Relaxed structures from a DFT study of O on N's site next to O on N's site in BN (F-43m)

They can include metastable forms and reference structures, such as a clean host or a free molecule. Learned potentials proposed many of the starting structures, and made any amorphous part.

A periodic cell (B128N126O2, charge +2), relaxed in HSE06:
256
Lattice="-7.1926 7.1926 7.1926 7.1926 -7.1926 7.1926 7.1926 7.1926 -7.1926" pbc="T T T"
B 7.197 5.396 -5.391
B 5.4 7.199 -5.387
N 4.496 4.499 -4.494
N 8.092 4.496 -4.496
N 6.298 6.3 -4.49
N 4.501 8.097 -4.49
B 3.596 3.598 -3.594
B 7.191 3.597 -3.597
B 5.395 5.395 -3.593
B 8.992 5.389 -3.598
B 3.596 7.194 -3.592
B 7.196 7.185 -3.591
B 5.386 8.995 -3.591
N 4.495 2.697 -2.698
N 8.091 2.698 -2.698
N 2.697 4.496 -2.697
N 6.293 4.496 -2.696
N 4.496 6.295 -2.694
N 2.697 8.092 -2.696
B 7.193 1.8 -1.801
B 10.791 1.805 -1.796
B 5.394 3.594 -1.799
B 8.99 3.597 -1.799
B 3.593 5.392 -1.797
B 7.19 5.388 -1.796
B 5.382 7.181 -1.787
B 3.589 8.989 -1.796
B 1.798 10.789 -1.799
N 0.901 0.901 -0.897
N 11.691 0.903 -0.895
N 2.698 2.696 -0.899
N 6.294 2.695 -0.901
N 9.891 2.698 -0.899
N 4.493 4.493 -0.897
N 8.09 4.495 -0.899
N 2.694 6.292 -0.897
N 6.289 6.29 -0.895
N 4.491 8.088 -0.895
N 2.696 9.889 -0.899
N 0.899 11.69 -0.899
B 0.007 0.005 0.003
B 10.8 0.014 0.014
B 1.802 1.797 -0.006
B 5.4 1.792 -0.007
B 8.993 1.801 0
B 3.597 3.592 -0.006
B 7.193 3.593 -0.001
B 1.793 5.396 -0.006
B 5.389 5.387 0.003
B 8.987 5.392 0
B 3.588 7.188 0.003
B 7.18 7.179 0.014
B 1.794 8.992 -0.001
B 5.38 8.979 0.014
B 0.002 10.792 0
B 3.593 10.786 0
N 0.902 -0.896 0.902
N 11.693 -0.893 0.904
N -0.893 0.906 0.906
N 2.701 0.898 0.898
N 6.298 0.894 0.894
N 9.893 0.9 0.9
N 0.902 2.701 0.902
N 4.496 2.693 0.898
N 8.093 2.696 0.897
N 2.693 4.492 0.902
N 6.29 4.492 0.902
N 0.894 6.295 0.898
N 4.488 6.287 0.906
N 8.087 6.293 0.9
N 2.693 8.089 0.902
N 6.288 8.087 0.904
N 0.897 9.892 0.897
N 4.494 9.886 0.9
N -0.899 11.692 0.9
B 10.793 -1.793 1.807
B 1.808 -0.009 1.79
B 5.402 -0.008 1.791
B 8.995 0.001 1.8
B 0.005 1.804 1.793
B 3.613 1.781 1.779
B 7.198 1.794 1.794
B 10.79 1.803 1.801
B 1.798 3.597 1.782
B 5.403 3.586 1.79
B 8.99 3.596 1.797
B -0.018 5.412 1.779
B 3.59 5.389 1.793
B 7.19 5.39 1.801
B 1.787 7.202 1.79
B 5.388 7.187 1.805
B -0.005 8.997 1.794
B 3.591 8.989 1.801
B -1.798 10.794 1.8
B 1.798 10.789 1.797
N 8.092 -2.698 2.697
N 2.7 -0.901 2.695
N 6.296 -0.902 2.693
N 9.892 -0.897 2.699
N 0.905 0.91 2.707
N 4.499 0.895 2.693
N 8.093 0.897 2.695
N -0.889 2.704 2.707
N 2.695 2.699 2.707
N 6.295 2.694 2.695
N 9.89 2.698 2.697
N 0.9 4.494 2.707
N 4.484 4.489 2.707
N 8.09 4.495 2.697
N -0.904 6.298 2.693
N 2.69 6.283 2.707
N 6.287 6.289 2.702
N 0.895 8.094 2.695
N 4.49 8.086 2.702
N -0.902 9.892 2.695
N 2.696 9.889 2.697
B 1.851 1.744 3.55
B 3.65 3.543 3.55
B -0.055 3.65 3.55
B 1.744 5.449 3.55
B 3.596 -3.597 3.596
B 7.192 -3.597 3.598
B 5.397 -1.802 3.593
B 8.991 -1.798 3.598
B 3.607 -0.014 3.586
B 7.196 -0.003 3.593
B 5.408 1.787 3.586
B 8.991 1.798 3.596
B 7.198 3.594 3.595
B 10.782 3.599 3.595
B -1.813 5.406 3.586
B 5.402 5.39 3.602
B -0.012 7.207 3.586
B 3.591 7.201 3.602
B 7.192 7.191 3.6
B -1.802 8.995 3.593
B 1.795 8.997 3.595
B 5.392 8.991 3.6
N 4.495 -4.495 4.496
N 8.091 -4.495 4.496
N 2.697 -2.697 4.494
N 6.293 -2.697 4.494
N 0.898 -0.9 4.497
N 4.494 -0.898 4.492
N 8.091 -0.899 4.494
N -0.892 0.907 4.501
N 2.692 0.904 4.492
N 6.292 0.9 4.492
N -2.699 2.697 4.497
O 0.92 2.719 4.502
N 4.491 2.702 4.492
N 8.091 2.697 4.494
N -0.895 4.491 4.492
O 2.675 4.474 4.502
N 6.294 4.496 4.497
N -2.697 6.293 4.492
N 0.903 6.29 4.492
N 4.487 6.286 4.501
N -0.899 8.091 4.492
N 2.697 8.093 4.497
N 6.292 8.091 4.498
B 7.194 -5.392 5.396
B 5.394 -3.594 5.393
B 8.99 -3.596 5.393
B 3.594 -1.8 5.392
B 7.191 -1.797 5.391
B 1.793 -0.013 5.393
B 5.394 0 5.389
B 8.988 0 5.393
B 3.601 1.793 5.39
B 7.194 1.8 5.392
B -1.812 3.592 5.393
B 5.407 3.601 5.393
B -3.599 5.393 5.392
B -0.006 5.4 5.39
B 7.199 5.397 5.397
B -5.393 7.193 5.393
B -1.799 7.193 5.389
B 1.802 7.206 5.393
B 5.405 7.204 5.405
B -3.596 8.99 5.391
B -0.063 1.736 5.46
B 1.798 3.597 5.457
B 3.658 5.457 5.46
N 6.295 -4.493 6.295
N 4.493 -2.694 6.292
N 8.09 -2.696 6.293
N 2.692 -0.896 6.29
N 6.29 -0.896 6.29
N 0.893 0.903 6.291
N 4.489 0.905 6.287
N 8.088 0.901 6.292
N -0.896 2.692 6.291
N 2.689 2.705 6.28
N 6.29 2.702 6.29
N -2.695 4.491 6.29
N 0.906 4.488 6.28
N 4.491 4.501 6.291
N -4.493 6.292 6.292
N -0.894 6.288 6.287
N 2.702 6.29 6.291
N 6.296 6.298 6.298
N -2.695 8.089 6.29
N 0.903 8.089 6.29
B 5.399 -5.387 7.196
B 3.595 -3.592 7.191
B 7.191 -3.592 7.187
B 5.388 -1.792 7.186
B 3.591 0.002 7.189
B 7.186 0.006 7.186
B 1.789 1.794 7.207
B 5.392 1.803 7.189
B -0.005 3.588 7.207
B 3.6 3.605 7.207
B -5.391 5.394 7.191
B -1.797 5.39 7.189
B 1.806 5.399 7.207
B 5.408 5.406 7.206
B -3.591 7.187 7.186
B 0.004 7.191 7.189
N 4.498 -4.491 8.095
N 2.695 -2.695 8.09
N 6.291 -2.693 8.091
N 4.49 -0.894 8.087
N 2.691 0.904 8.087
N 6.288 0.904 8.087
N 0.897 2.696 8.093
N 4.49 2.703 8.087
N -4.494 4.494 8.09
N -0.895 4.49 8.087
N 2.698 4.497 8.093
N -2.693 6.289 8.087
N 0.904 6.289 8.087
B 5.384 -3.585 8.983
B 3.589 -1.793 8.986
B 1.793 0 8.993
B 5.385 0.009 8.983
B -0.006 1.793 9
B 3.592 1.802 8.992
B -1.799 3.592 8.993
B 1.798 3.597 9
B -3.592 5.388 8.986
B 0.003 5.391 8.992
N 4.493 -2.694 9.888
N 2.694 -0.897 9.887
N 0.895 0.898 9.891
N 4.491 0.903 9.886
N -0.901 2.694 9.891
N 2.696 2.699 9.89
N -2.696 4.493 9.887
B 1.797 -1.797 10.788
B 3.592 0.003 10.786
B 1.797 1.798 10.791
N 2.696 -2.697 11.687
N 0.899 -0.899 11.689
N 2.697 0.899 11.687

A periodic cell (B128N126O2), relaxed in HSE06:
256
Lattice="-7.1926 7.1926 7.1926 7.1926 -7.1926 7.1926 7.1926 7.1926 -7.1926" pbc="T T T"
B 7.19 5.411 -5.412
N 6.29 6.294 -4.499
B 5.397 5.388 -3.601
B 3.6 7.189 -3.596
B 7.184 7.194 -3.593
N 2.708 4.482 -2.696
N 6.309 4.473 -2.704
N 4.503 6.285 -2.699
N 8.087 6.292 -2.697
N 2.703 8.091 -2.699
N 6.29 8.092 -2.697
B 3.596 1.775 -1.772
B 1.802 3.589 -1.794
B 5.397 3.558 -1.799
B 9.009 3.615 -1.821
B 3.604 5.383 -1.8
B 7.192 5.384 -1.803
B 1.805 7.189 -1.803
B 5.399 7.188 -1.801
B 3.602 8.992 -1.804
B 1.809 10.8 -1.804
N 0.898 0.901 -0.896
N 11.677 0.903 -0.902
N 6.231 2.633 -0.899
N 2.696 2.696 -0.891
N 9.86 2.689 -0.922
N 0.901 4.492 -0.9
N 4.499 4.481 -0.903
N 8.083 4.467 -0.922
N 2.705 6.287 -0.906
N 6.297 6.284 -0.902
N 4.504 8.088 -0.907
N 2.704 9.892 -0.908
N 4.399 0.893 -0.776
B 10.774 0.004 -0.005
B 1.791 1.798 0.012
B 8.939 1.782 -0.028
B 12.58 1.801 -0.001
B 7.176 3.545 -0.028
B 3.593 3.594 0.01
B 10.777 3.594 -0.005
B 1.802 5.392 -0.006
B 5.398 5.38 -0.005
B 8.988 5.383 -0.005
B 3.609 7.188 -0.014
B 7.194 7.186 -0.001
B 1.81 8.994 -0.02
B 7.188 -0.061 0.061
B 3.545 -0.009 0.056
B 5.333 1.794 0.061
N 0.894 -0.891 0.896
N 4.478 -0.915 0.935
N 8.1 -0.923 0.942
N 11.681 -0.894 0.894
N 2.663 0.9 0.939
N 6.277 0.883 0.937
N 9.87 0.898 0.888
N 13.48 0.903 0.899
N 0.892 2.701 0.904
N 4.471 2.706 0.942
N 8.076 2.682 0.89
N 11.678 2.701 0.896
N 2.694 4.497 0.901
N 6.292 4.476 0.888
N 9.886 4.492 0.896
N 0.907 6.296 0.885
N 4.499 6.287 0.894
N 8.095 6.284 0.896
N 2.719 8.092 0.873
N 6.297 8.086 0.899
N 0.912 9.903 0.871
B 3.592 -1.802 1.814
B 7.195 -1.818 1.826
B 10.788 -1.797 1.797
B 1.78 0.005 1.815
B 5.383 -0.011 1.824
B 8.991 -0.006 1.81
B 12.58 0.003 1.795
B -0.009 1.803 1.802
B 3.575 1.801 1.826
B 7.182 1.789 1.808
B 10.777 1.8 1.791
B -1.802 3.607 1.802
B 1.792 3.6 1.802
B 5.388 3.598 1.81
B 8.985 3.591 1.791
B 0.003 5.4 1.788
B 3.597 5.394 1.797
B 7.194 5.383 1.791
B 1.829 7.198 1.76
B 5.397 7.186 1.795
B 0.021 9.012 1.75
B 3.612 8.989 1.78
B 1.808 10.799 1.777
N 0.957 8.11 2.629
N -0.881 9.949 2.629
N 4.498 -2.703 2.707
N 8.097 -2.711 2.713
N 2.69 -0.896 2.707
N 6.293 -0.909 2.715
N 9.895 -0.902 2.704
N 0.884 0.902 2.709
N 4.485 0.899 2.715
N 8.093 0.898 2.705
N 11.683 0.901 2.693
N -0.906 2.704 2.699
N 2.682 2.703 2.713
N 6.291 2.699 2.705
N 9.889 2.701 2.694
N -2.689 4.515 2.705
N 0.892 4.503 2.697
N 4.492 4.501 2.704
N 8.095 4.495 2.694
N -0.884 6.316 2.681
N 2.696 6.298 2.691
N 6.294 6.289 2.693
N -2.675 8.107 2.681
N 4.495 8.089 2.694
N 2.719 9.897 2.672
N 0.905 11.711 2.672
B 0.057 7.224 3.5
B -1.768 9.048 3.5
B 1.835 9.006 3.548
B 0.015 10.827 3.548
B 3.608 -3.594 3.593
B 1.8 -1.786 3.593
B 5.396 -1.803 3.606
B 8.998 -1.807 3.602
B 3.591 0.002 3.606
B 7.195 -0.003 3.602
B -1.803 1.802 3.595
B 1.786 1.802 3.606
B 5.391 1.801 3.602
B 8.994 1.801 3.596
B -3.59 3.61 3.596
B -0.008 3.605 3.601
B 3.587 3.604 3.602
B 7.194 3.6 3.596
B -1.783 5.437 3.624
B 1.784 5.404 3.593
B 5.391 5.399 3.596
B -3.554 7.208 3.624
B 3.589 7.196 3.591
B 5.395 8.983 3.599
B -3.588 10.776 3.593
O -0.672 8.32 4.141
O 1.005 9.997 4.37
N 2.709 -2.685 4.491
N 6.294 -2.704 4.501
N 4.497 -0.897 4.501
N 8.097 -0.905 4.498
N 2.69 0.901 4.501
N 6.295 0.901 4.498
N -2.696 2.701 4.493
N 0.891 2.702 4.5
N 4.489 2.703 4.498
N 8.098 2.704 4.493
N -4.479 4.512 4.497
N -0.901 4.505 4.504
N 2.683 4.507 4.496
N 6.292 4.502 4.493
N 0.865 6.321 4.487
N 4.486 6.302 4.494
N -2.636 6.355 4.538
N -4.487 8.09 4.504
N 2.674 8.108 4.489
N 6.293 8.089 4.495
N -2.671 9.857 4.487
N 4.493 9.886 4.496
B 7.193 -5.398 5.397
B 5.393 -3.6 5.397
B 3.601 -1.793 5.395
B 7.195 -1.802 5.395
B 1.794 -0.001 5.397
B 5.396 0.002 5.394
B -0.004 1.799 5.397
B 3.591 1.801 5.395
B 7.197 1.803 5.389
B -1.8 3.6 5.399
B 1.79 3.601 5.399
B 5.391 3.604 5.39
B -3.566 5.426 5.407
B -0.024 5.395 5.421
B 3.584 5.403 5.393
B 7.193 5.401 5.388
B -5.391 7.191 5.399
B 1.76 7.196 5.394
B 5.389 7.198 5.392
B 3.586 8.991 5.389
B -0.517 8.474 5.609
B -1.736 7.255 5.721
N 6.291 -4.497 6.295
N 4.491 -2.7 6.292
N 2.693 -0.903 6.292
N 6.295 -0.9 6.29
N 0.897 0.897 6.295
N 4.494 0.901 6.29
N 8.098 0.9 6.284
N -0.898 2.697 6.296
N 2.693 2.7 6.293
N 6.294 2.704 6.284
N -2.699 4.488 6.306
N 0.897 4.495 6.302
N 4.489 4.504 6.286
N 8.093 4.502 6.285
N -4.503 6.293 6.306
N 2.682 6.298 6.29
N 6.29 6.303 6.286
N 0.834 8.03 6.293
N -0.906 6.198 6.416
B 7.189 -7.186 7.19
B 7.19 -3.596 7.193
B 5.394 -1.798 7.19
B 3.596 0 7.19
B 7.199 0.002 7.18
B -1.793 1.795 7.19
B 1.798 1.797 7.193
B 5.395 1.805 7.18
B -3.595 3.594 7.189
B -0.001 3.589 7.205
B 3.593 3.601 7.186
B 7.195 3.609 7.173
B -1.808 5.344 7.248
B -5.397 5.397 7.189
B 1.795 5.392 7.202
B 5.389 5.408 7.178
N 6.292 -2.693 8.089
N 4.498 -0.896 8.086
N 2.701 0.899 8.089
N 6.302 0.908 8.074
N -2.69 2.692 8.089
N 0.902 2.691 8.096
N 4.497 2.706 8.078
N -4.494 4.498 8.089
N -0.899 4.462 8.132
N 2.698 4.493 8.094
N 6.293 4.517 8.065
B 3.602 -1.792 8.995
B 1.808 -0.003 8.994
B 5.402 0.008 8.974
B 0.004 1.79 8.995
B 3.601 1.802 8.981
B -1.793 3.578 9.008
B 1.801 3.59 8.995
B 5.399 3.628 8.952
N 2.716 -0.89 9.898
N 0.905 0.893 9.891
N -0.897 2.683 9.901
N 2.704 2.691 9.889
N 4.499 4.495 9.883
B 1.811 -1.792 10.789
B 0.003 -0.004 10.787
B 1.806 1.791 10.794
B 0.004 3.585 10.799
N 0.902 -0.897 11.686
N 0.903 2.689 11.693

A periodic cell (B128N126O2, charge +2), relaxed in DD-r2SCAN (22.4% exact exchange):
256
Lattice="-7.1836 7.1836 7.1836 7.1836 -7.1836 7.1836 7.1836 7.1836 -7.1836" pbc="T T T"
B 7.187 5.39 -5.383
B 5.393 7.19 -5.379
N 4.49 4.493 -4.487
N 8.081 4.491 -4.489
N 6.29 6.292 -4.483
N 4.495 8.087 -4.483
B 3.591 3.593 -3.589
B 7.182 3.593 -3.591
B 5.388 5.388 -3.587
B 8.981 5.382 -3.592
B 3.591 7.185 -3.587
B 7.187 7.176 -3.584
B 5.379 8.984 -3.584
N 4.489 2.694 -2.694
N 8.08 2.694 -2.694
N 2.693 4.49 -2.692
N 6.284 4.49 -2.692
N 4.49 6.287 -2.69
N 8.081 6.285 -2.691
N 2.693 8.081 -2.692
N 4.488 9.878 -2.691
B 7.184 1.797 -1.798
B 10.777 1.803 -1.792
B 5.387 3.589 -1.796
B 8.978 3.592 -1.795
B 3.588 5.385 -1.793
B 7.18 5.381 -1.792
B 5.375 7.172 -1.783
B 3.584 8.977 -1.792
B 1.795 10.775 -1.795
N 0.9 0.9 -0.895
N 11.676 0.902 -0.892
N 2.694 2.693 -0.897
N 6.286 2.691 -0.898
N 9.878 2.695 -0.896
N 0.896 4.491 -0.897
N 4.487 4.487 -0.895
N 8.079 4.489 -0.896
N 2.69 6.284 -0.895
N 6.28 6.282 -0.892
N 4.485 8.077 -0.892
N 2.692 9.876 -0.896
N 0.898 11.675 -0.896
B 0.007 0.005 0.005
B 10.787 0.015 0.015
B 1.799 1.795 -0.005
B 5.393 1.79 -0.006
B 8.982 1.798 0.001
B 3.592 3.587 -0.005
B 7.184 3.588 0
B 1.79 5.389 -0.005
B 5.381 5.38 0.005
B 8.975 5.385 0.001
B 3.583 7.178 0.005
B 7.17 7.169 0.015
B 1.791 8.981 0
B 5.372 8.967 0.015
B 0.001 10.779 0.001
B 3.588 10.772 0.001
N 0.901 -0.895 0.902
N 11.678 -0.892 0.904
N -0.892 0.905 0.907
N 2.697 0.896 0.898
N 6.29 0.893 0.894
N 9.881 0.899 0.9
N 0.9 2.697 0.902
N 4.49 2.689 0.898
N 8.082 2.692 0.897
N 2.689 4.486 0.902
N 6.281 4.486 0.902
N 0.892 6.287 0.898
N 4.482 6.279 0.907
N 8.076 6.285 0.9
N 2.689 8.078 0.902
N 6.279 8.076 0.904
N 0.895 9.879 0.897
N 4.488 9.873 0.9
N -0.898 11.678 0.9
B 10.779 -1.791 1.806
B 1.806 -0.01 1.789
B 5.395 -0.009 1.789
B 8.983 0 1.799
B 0.005 1.802 1.792
B 3.609 1.778 1.778
B 7.189 1.791 1.792
B 10.776 1.801 1.801
B 1.795 3.592 1.781
B 5.396 3.581 1.789
B 8.978 3.592 1.796
B -0.019 5.406 1.778
B 3.585 5.382 1.792
B 7.181 5.383 1.801
B 1.783 7.193 1.789
B 5.38 7.177 1.805
B -0.006 8.986 1.792
B 3.586 8.978 1.801
B -1.797 10.78 1.8
B 1.795 10.775 1.796
N 8.082 -2.695 2.695
N 2.696 -0.9 2.693
N 6.288 -0.901 2.691
N 9.88 -0.896 2.697
N 0.904 0.909 2.705
N 4.493 0.894 2.69
N 8.083 0.896 2.693
N -0.888 2.701 2.705
N 2.691 2.695 2.705
N 6.286 2.69 2.693
N 9.877 2.695 2.695
N 0.898 4.488 2.705
N 4.478 4.483 2.706
N 8.08 4.489 2.695
N -0.903 6.29 2.69
N 2.686 6.275 2.705
N 6.278 6.28 2.701
N 0.893 8.083 2.693
N 4.483 8.075 2.701
N -0.901 9.88 2.693
N 2.692 9.877 2.695
B 1.849 1.741 3.546
B 3.646 3.537 3.546
B -0.056 3.646 3.546
B 1.74 5.443 3.546
B 3.591 -3.593 3.592
B 7.182 -3.593 3.595
B 5.39 -1.8 3.59
B 8.979 -1.796 3.595
B 3.602 -0.014 3.583
B 7.186 -0.003 3.59
B 5.401 1.784 3.583
B 8.979 1.795 3.592
B 7.188 3.59 3.592
B 10.768 3.594 3.592
B -1.812 5.399 3.583
B 5.394 5.383 3.599
B -0.013 7.198 3.583
B 3.586 7.191 3.599
B 7.182 7.182 3.597
B -1.8 8.983 3.59
B 1.793 8.985 3.592
B 5.385 8.979 3.597
N 4.489 -4.49 4.492
N 8.08 -4.49 4.492
N 2.693 -2.694 4.49
N 6.284 -2.694 4.49
N 4.488 -0.897 4.488
N 8.08 -0.898 4.49
N -0.891 0.906 4.498
N 2.688 0.903 4.488
N 6.284 0.899 4.488
O 0.919 2.716 4.499
N 4.484 2.699 4.488
N 8.081 2.694 4.49
N -4.491 4.49 4.49
N -0.894 4.485 4.488
O 2.67 4.467 4.499
N 6.285 4.49 4.492
N -2.694 6.285 4.488
N 0.902 6.281 4.488
N 4.481 6.278 4.498
N -4.491 8.081 4.49
N -0.898 8.081 4.488
N 2.693 8.082 4.492
N 6.283 8.08 4.494
B 7.185 -5.385 5.39
B 5.387 -3.589 5.388
B 8.978 -3.592 5.387
B 3.589 -1.797 5.386
B 7.181 -1.794 5.386
B 1.79 -0.013 5.388
B 5.387 0 5.384
B 8.976 0 5.388
B 3.596 1.791 5.384
B 7.184 1.797 5.386
B -1.81 3.587 5.388
B 5.399 3.596 5.388
B -3.594 5.386 5.386
B -0.007 5.393 5.384
B 7.189 5.39 5.392
B -5.386 7.184 5.388
B -1.797 7.184 5.384
B 1.799 7.196 5.388
B 5.398 7.195 5.4
B -3.591 8.978 5.386
B -0.064 1.733 5.455
B 1.795 3.592 5.452
B 3.654 5.451 5.455
N 6.286 -4.487 6.289
N 4.487 -2.691 6.285
N 2.688 -0.894 6.283
N 6.281 -0.894 6.283
N 0.891 0.902 6.284
N 4.482 0.904 6.28
N 8.078 0.899 6.285
N -0.895 2.688 6.284
N 2.685 2.702 6.273
N 6.281 2.699 6.283
N -2.691 4.485 6.283
N 0.905 4.482 6.273
N 4.485 4.495 6.284
N -4.488 6.284 6.285
N -0.893 6.279 6.28
N 2.698 6.282 6.284
N 6.288 6.29 6.292
N -2.691 8.078 6.283
N 0.902 8.078 6.283
B 5.392 -5.38 7.188
B 3.59 -3.588 7.184
B 7.182 -3.587 7.179
B 5.38 -1.79 7.178
B 3.586 0.002 7.181
B 7.176 0.006 7.178
B 1.785 1.792 7.199
B 5.385 1.801 7.181
B -0.005 3.583 7.199
B 3.595 3.601 7.199
B -5.385 5.387 7.184
B -1.795 5.383 7.181
B 1.804 5.392 7.199
B 5.401 5.4 7.199
B -3.587 7.177 7.178
B 0.004 7.182 7.181
N 4.492 -4.486 8.086
N 2.691 -2.692 8.081
N 6.283 -2.689 8.082
N 4.484 -0.893 8.078
N 2.687 0.903 8.078
N 6.279 0.903 8.078
N 0.895 2.692 8.084
N 4.484 2.699 8.078
N -4.489 4.488 8.081
N -0.894 4.484 8.078
N 2.694 4.491 8.084
N -2.69 6.281 8.078
N 0.902 6.281 8.078
B 5.377 -3.581 8.973
B 3.584 -1.791 8.976
B 1.79 -0.001 8.983
B 5.378 0.009 8.973
B -0.006 1.791 8.99
B 3.587 1.8 8.982
B -1.798 3.587 8.983
B 1.795 3.592 8.99
B -3.588 5.381 8.976
B 0.003 5.384 8.982
N 4.487 -2.69 9.876
N 2.69 -0.896 9.876
N 0.894 0.896 9.88
N 4.485 0.901 9.874
N -0.901 2.691 9.88
N 2.692 2.695 9.879
N -2.693 4.487 9.876
B 1.794 -1.795 10.776
B 3.587 0.003 10.773
B 1.794 1.796 10.779
N 0.897 -0.898 11.676
